Relaxed surfaces of Li7BiS2 (Pnma)

Miller indices refer to the conventional cell with roughly a = 7.7 Å, b = 7.9 Å, c = 11.1 Å. A slab's termination, or an adsorbate's site, needn't be the most stable one. Unless it was free, the lattice is the bulk crystal's, which may come from another functional.

A (100) slab (8 Bi, 56 Li and 16 S atoms), relaxed in r2SCAN+rVV10:
80
Lattice="7.8548 0 0 0 11.0999 0 0 0 29.1339" pbc="T T F"
S 1.964 2.46 7.252
Li 0.478 0.622 7.388
Li 3.449 0.622 7.388
Li 4.065 3.445 7.615
Li 7.717 3.445 7.615
Li 1.964 6.772 8.003
Li 5.891 9.833 8.216
Li 5.891 6.745 8.698
Bi 1.964 9.647 8.715
Bi 5.891 1.481 8.759
S 0.011 5.543 8.832
S 3.916 5.543 8.832
Li 1.964 4.153 8.997
Li 1.964 1.429 9.427
Li 5.891 4.27 9.718
Li 0.352 7.682 10.115
Li 3.576 7.682 10.115
S 5.891 8.596 10.236
Li 4.311 10.54 10.271
Li 7.471 10.54 10.271
S 1.964 3.045 11.136
Li 0.424 4.976 11.169
Li 3.503 4.976 11.169
Li 4.263 2.132 11.329
Li 7.52 2.132 11.329
Li 1.964 9.855 11.724
Li 5.891 6.964 11.997
Li 5.891 9.72 12.445
Bi 1.964 6.984 12.612
S 3.933 11.094 12.635
S 7.85 11.094 12.635
Bi 5.891 4.112 12.695
Li 1.964 1.366 12.821
Li 1.964 4.128 13.277
Li 5.891 1.235 13.545
Li 0.342 8.97 13.962
Li 3.585 8.97 13.962
Li 4.344 6.124 14.129
Li 7.439 6.124 14.129
S 5.891 8.044 14.156
Li 0.416 0.574 15.005
Li 3.511 0.574 15.005
S 1.964 2.494 14.978
Li 4.27 3.42 15.172
Li 7.512 3.42 15.172
Li 1.964 6.785 15.589
Li 5.891 9.678 15.856
Li 5.891 6.916 16.312
Bi 1.964 9.662 16.439
Bi 5.891 1.434 16.522
S 0.005 5.544 16.499
S 3.922 5.544 16.499
Li 1.964 4.17 16.689
Li 1.964 1.414 17.137
Li 5.891 4.305 17.41
Li 0.335 7.682 17.804
Li 3.592 7.682 17.804
S 5.891 8.595 17.998
Li 4.352 10.526 17.965
Li 7.431 10.526 17.965
S 1.964 3.046 18.898
Li 0.383 4.99 18.863
Li 3.544 4.99 18.863
Li 4.279 2.132 19.019
Li 7.503 2.132 19.019
Li 1.964 9.82 19.416
Li 5.891 6.979 19.707
Li 5.891 9.703 20.137
S 3.938 11.093 20.301
S 7.844 11.093 20.301
Li 1.964 1.195 20.436
Bi 5.891 4.097 20.419
Bi 1.964 7.031 20.375
Li 1.964 4.283 20.918
Li 5.891 1.222 21.131
Li 0.138 8.995 21.519
Li 3.79 8.995 21.519
Li 4.406 6.172 21.746
Li 7.377 6.172 21.746
S 5.891 8.009 21.882

A (011) slab (8 Bi, 56 Li and 16 S atoms), relaxed in r2SCAN+rVV10 with the first 30 atoms held:
80
Lattice="7.7099 0 0 0 13.598 0 0 0 26.5851" pbc="T T F"
S 3.855 2.276 11.244
S 0 9.075 11.244
Li 1.499 2.048 11.919
Li 2.356 8.847 11.919
Bi 0.037 4.579 12.02
Bi 3.817 11.378 12.02
Li 4.754 4.424 12.13
Li 6.811 11.223 12.13
Li 5.186 0.342 12.196
Li 6.379 7.141 12.196
Li 2.524 6.085 12.943
Li 1.331 12.884 12.943
Li 3.696 2.286 13.642
Li 0.159 9.085 13.642
Li 7.108 2.25 13.668
Li 4.456 9.049 13.668
S 1.555 1.368 14.292
S 2.3 8.167 14.292
Li 1.499 3.832 14.439
S 3.855 4.544 14.45
Li 2.356 10.631 14.439
S 0 11.343 14.45
Li 6.211 5.256 14.46
Li 5.354 12.055 14.46
S 5.409 0.922 14.608
S 6.155 7.721 14.608
Li 3.253 0.04 15.232
Li 0.601 6.839 15.232
Li 7.551 0.003 15.258
Li 4.014 6.802 15.258
Li 0.086 4.557 7.238
Li 3.769 11.356 7.238
S 2.239 3.804 7.908
S 1.616 10.603 7.908
Li 4.361 4.673 7.968
Li 7.204 11.472 7.968
S 7.587 6.725 8.128
S 3.978 13.524 8.128
Li 6.047 0.889 8.159
S 6.121 3.216 8.239
Li 2.068 6.13 8.157
Li 5.518 7.688 8.159
S 5.443 10.015 8.239
Li 1.787 12.929 8.157
Li 3.826 2.21 8.622
Li 0.029 9.009 8.622
Li 0.598 2.493 8.914
Li 3.257 9.292 8.914
Li 6.467 5.237 9.594
Li 5.098 12.036 9.594
Li 2.508 4.211 10.297
Li 1.347 11.01 10.297
Li 3.038 0.154 10.378
Bi 3.875 6.78 10.356
Li 0.817 6.953 10.378
Bi 7.69 13.579 10.356
Li 6.14 2.516 10.542
Li 5.425 9.315 10.542
Li 5.126 2.981 15.935
Li 6.439 9.781 15.935
Li 1.351 1.94 16.677
Li 2.961 4.697 16.746
Li 2.504 8.739 16.677
Li 0.894 11.496 16.746
Li 5.337 0.222 17.02
Bi 7.692 4.512 16.987
Li 6.228 7.021 17.02
Bi 3.872 11.311 16.987
S 0.019 0.029 17.7
S 3.836 6.828 17.7
Li 1.476 6.763 18.342
Li 2.379 13.563 18.342
Li 6.662 2.084 18.4
Bi 3.869 2.303 18.37
Li 4.903 8.883 18.4
Bi 7.696 9.102 18.37
Li 5.087 4.866 18.482
Li 6.477 11.665 18.482
Li 1.677 3.61 19.056
Li 2.178 10.409 19.056

A (101) slab (8 Bi, 56 Li and 16 S atoms), relaxed in r2SCAN+rVV10 with the first 29 atoms held:
80
Lattice="7.8548 0 0 0 13.5148 0 0 0 27.1244" pbc="T T F"
Li 1.964 10.255 11.301
S 5.891 1.328 11.493
Li 0.34 2.211 11.834
Li 3.588 2.211 11.834
Li 1.964 13.008 11.925
S 0 4.718 11.955
S 3.927 4.718 11.955
Li 5.891 9.943 11.985
S 0 11.476 11.955
S 3.927 11.476 11.955
Li 4.267 7.225 12.076
Li 7.515 7.225 12.076
S 1.964 8.109 12.418
Li 5.891 12.697 12.61
Li 1.964 5.758 12.871
Li 5.891 5.225 13.402
Li 0.42 9.659 13.562
Li 3.508 9.659 13.562
Li 5.891 1.695 13.817
Li 0.42 3.847 14.219
Li 3.508 3.847 14.219
Bi 1.964 1.365 14.274
Bi 5.891 8.079 14.336
Li 0.34 12.464 14.263
Li 3.588 12.464 14.263
Li 1.964 7.766 14.805
S 5.891 13.092 14.971
S 1.964 5.461 15.272
Li 5.891 10.787 15.438
Li 6.679 5.903 7.449
Li 0.19 0.174 7.622
Li 0.501 8.427 7.843
Li 3.494 3.529 7.923
Bi 1.816 5.826 7.992
Li 3.529 8.197 8.047
Bi 5.752 12.398 8.014
Li 2.918 12.155 8.165
Li 0.318 3.382 8.255
S 5.843 3.963 8.546
S 2.057 9.96 8.873
Li 5.485 1.63 8.952
Bi 2.027 1.321 9.5
Li 4.388 5.689 9.526
Li 7.579 10.622 9.481
Li 4.384 10.414 9.633
Bi 6.012 8.069 9.676
Li 7.397 5.612 9.804
Li 1.693 7.84 10.058
Li 7.358 13.311 10.296
Li 4.401 13.23 10.379
Li 1.993 4.283 10.482
Li 5.869 3.663 10.942
Li 7.515 6.188 15.901
Li 4.34 1.161 15.97
Li 7.455 1.188 15.986
Li 4.222 6.113 15.974
Bi 5.897 3.67 16.101
Bi 1.982 10.473 16.058
Li 2.074 3.343 16.407
Li 4.395 8.89 16.709
Li 7.405 8.915 16.679
Li 1.972 13.355 16.808
Li 5.908 12.809 17.273
Li 1.773 5.724 17.631
S 5.897 10.478 17.892
Li 3.767 11.448 18.026
Li 0.184 11.453 18.032
Li 5.961 5.726 18.132
Li 1.949 8.374 18.141
Li 4.176 2.737 18.206
Li 7.72 2.836 18.24
S 7.826 7.123 18.222
S 3.954 0.318 18.316
S 0.016 0.351 18.32
S 3.942 7.044 18.35
S 2.053 3.605 18.816
Li 5.93 8.348 18.925
Li 1.999 1.283 19.21
Li 5.913 0.405 19.54
Li 3.115 5.409 19.758

A (101) slab (8 Bi, 56 Li and 16 S atoms), relaxed in r2SCAN+rVV10 with the first 29 atoms held:
80
Lattice="7.8548 0 0 0 13.5148 0 0 0 27.1244" pbc="T T F"
Li 1.964 10.255 11.301
S 5.891 1.328 11.493
Li 0.34 2.211 11.834
Li 3.588 2.211 11.834
Li 1.964 13.008 11.925
S 0 4.718 11.955
S 3.927 4.718 11.955
Li 5.891 9.943 11.985
S 0 11.476 11.955
S 3.927 11.476 11.955
Li 4.267 7.225 12.076
Li 7.515 7.225 12.076
S 1.964 8.109 12.418
Li 5.891 12.697 12.61
Li 1.964 5.758 12.871
Li 5.891 5.225 13.402
Li 0.42 9.659 13.562
Li 3.508 9.659 13.562
Li 5.891 1.695 13.817
Li 0.42 3.847 14.219
Li 3.508 3.847 14.219
Bi 1.964 1.365 14.274
Bi 5.891 8.079 14.336
Li 0.34 12.464 14.263
Li 3.588 12.464 14.263
Li 1.964 7.766 14.805
S 5.891 13.092 14.971
S 1.964 5.461 15.272
Li 5.891 10.787 15.438
Li 6.675 5.907 7.451
Li 0.186 0.173 7.621
Li 0.5 8.424 7.844
Li 3.496 3.529 7.923
Bi 1.817 5.826 7.991
Li 3.527 8.197 8.04
Bi 5.742 12.394 8.012
Li 2.906 12.152 8.171
Li 0.321 3.385 8.252
S 5.845 3.963 8.548
S 2.053 9.958 8.871
Li 5.488 1.634 8.969
Bi 2.03 1.316 9.488
Li 4.387 5.688 9.531
Li 7.581 10.616 9.496
Li 4.372 10.413 9.644
Bi 6.011 8.073 9.663
Li 7.399 5.611 9.806
Li 1.699 7.838 10.061
Li 7.358 13.308 10.301
Li 4.401 13.228 10.385
Li 1.993 4.287 10.486
Li 5.87 3.665 10.947
Li 7.517 6.186 15.906
Li 4.342 1.163 15.973
Li 7.453 1.191 15.991
Li 4.222 6.108 15.981
Bi 5.899 3.672 16.085
Bi 1.982 10.473 16.051
Li 2.064 3.343 16.408
Li 4.395 8.888 16.708
Li 7.406 8.917 16.676
Li 1.972 13.357 16.81
Li 5.908 12.809 17.283
Li 1.777 5.725 17.641
S 5.896 10.473 17.882
Li 0.18 11.455 18.033
Li 3.77 11.45 18.023
Li 5.967 5.714 18.143
Li 1.949 8.37 18.14
Li 4.181 2.747 18.208
S 7.824 7.125 18.212
S 3.952 0.32 18.303
S 0.016 0.355 18.311
Li 7.71 2.85 18.255
S 3.944 7.04 18.344
S 2.051 3.605 18.804
Li 5.929 8.345 18.921
Li 1.999 1.287 19.204
Li 5.91 0.501 19.527
Li 3.169 5.374 19.752

A (110) slab (8 Bi, 56 Li and 16 S atoms), relaxed in r2SCAN+rVV10:
80
Lattice="11.0064 0 0 0 11.0999 0 0 0 26.323" pbc="T T F"
Li 1.454 6.812 7.762
Li 10.483 10.553 7.807
Bi 1.59 1.393 7.86
Li 2.45 9.798 7.944
Li 3.589 3.442 8.01
Li 4.404 0.739 8.165
Li 9.659 2.025 8.455
Li 0.939 3.951 8.613
S 0.526 8.615 8.754
S 2.769 5.506 9.045
S 8.516 0.023 9.056
S 5.378 2.574 9.213
Li 7.267 9.237 9.698
Li 4.654 6.756 9.837
Li 10.304 6.953 9.939
Li 1.506 10.588 10.032
Li 6.474 0.726 10.151
Li 2.151 7.703 10.339
Bi 4.389 9.624 10.278
Li 9.952 9.73 10.315
Bi 9.784 4.126 10.411
Li 3.662 1.496 10.515
Li 4.182 4.12 10.533
Li 7.728 5.982 10.627
Li 0.839 2.102 10.744
Li 6.88 3.388 10.851
Li 9.155 1.191 11.075
Li 1.515 4.974 11.114
S 8.676 8.023 11.379
S 5.667 5.57 11.727
S 0.188 11.072 11.926
S 2.691 3.056 12.108
Li 9.926 6.125 12.512
Li 4.508 7.697 12.537
Li 7.447 9.69 12.581
Li 2.205 9.819 12.671
Li 7.187 6.95 13.003
Li 10.477 8.956 13.032
Bi 7.086 1.451 13.137
Li 4.955 10.56 13.104
Li 3.761 5.01 13.219
Bi 1.63 7.001 13.186
Li 1.529 1.4 13.32
Li 9.245 3.406 13.291
Li 1.269 4.14 13.742
Li 6.511 4.269 13.652
Li 9.796 0.575 13.811
Li 4.208 2.147 13.785
S 6.025 8.606 14.215
S 8.528 5.522 14.397
S 3.049 0.02 14.596
S 0.04 2.473 14.944
Li 10.568 6.741 15.248
Li 7.202 10.524 15.209
Li 1.836 8.938 15.472
Li 7.877 7.652 15.579
Li 0.988 0.432 15.696
Li 5.054 7.046 15.808
Li 4.534 9.67 15.79
Bi 9.938 9.676 15.912
Li 6.565 2.153 15.984
Bi 4.327 4.074 16.045
Li 9.77 4.18 16.008
Li 2.242 6.276 16.172
Li 7.21 5.038 16.291
Li 9.418 1.403 16.384
Li 4.062 1.206 16.486
Li 1.449 3.687 16.625
S 3.338 8.124 17.11
S 0.2 5.573 17.267
S 5.947 11.056 17.278
S 8.19 3.065 17.569
Li 7.777 9.501 17.71
Li 10.064 7.575 17.868
Li 4.312 6.289 18.158
Li 5.127 8.992 18.313
Li 6.266 4.248 18.379
Li 9.239 5.003 18.516
Bi 7.126 6.943 18.463
Li 7.262 1.262 18.561
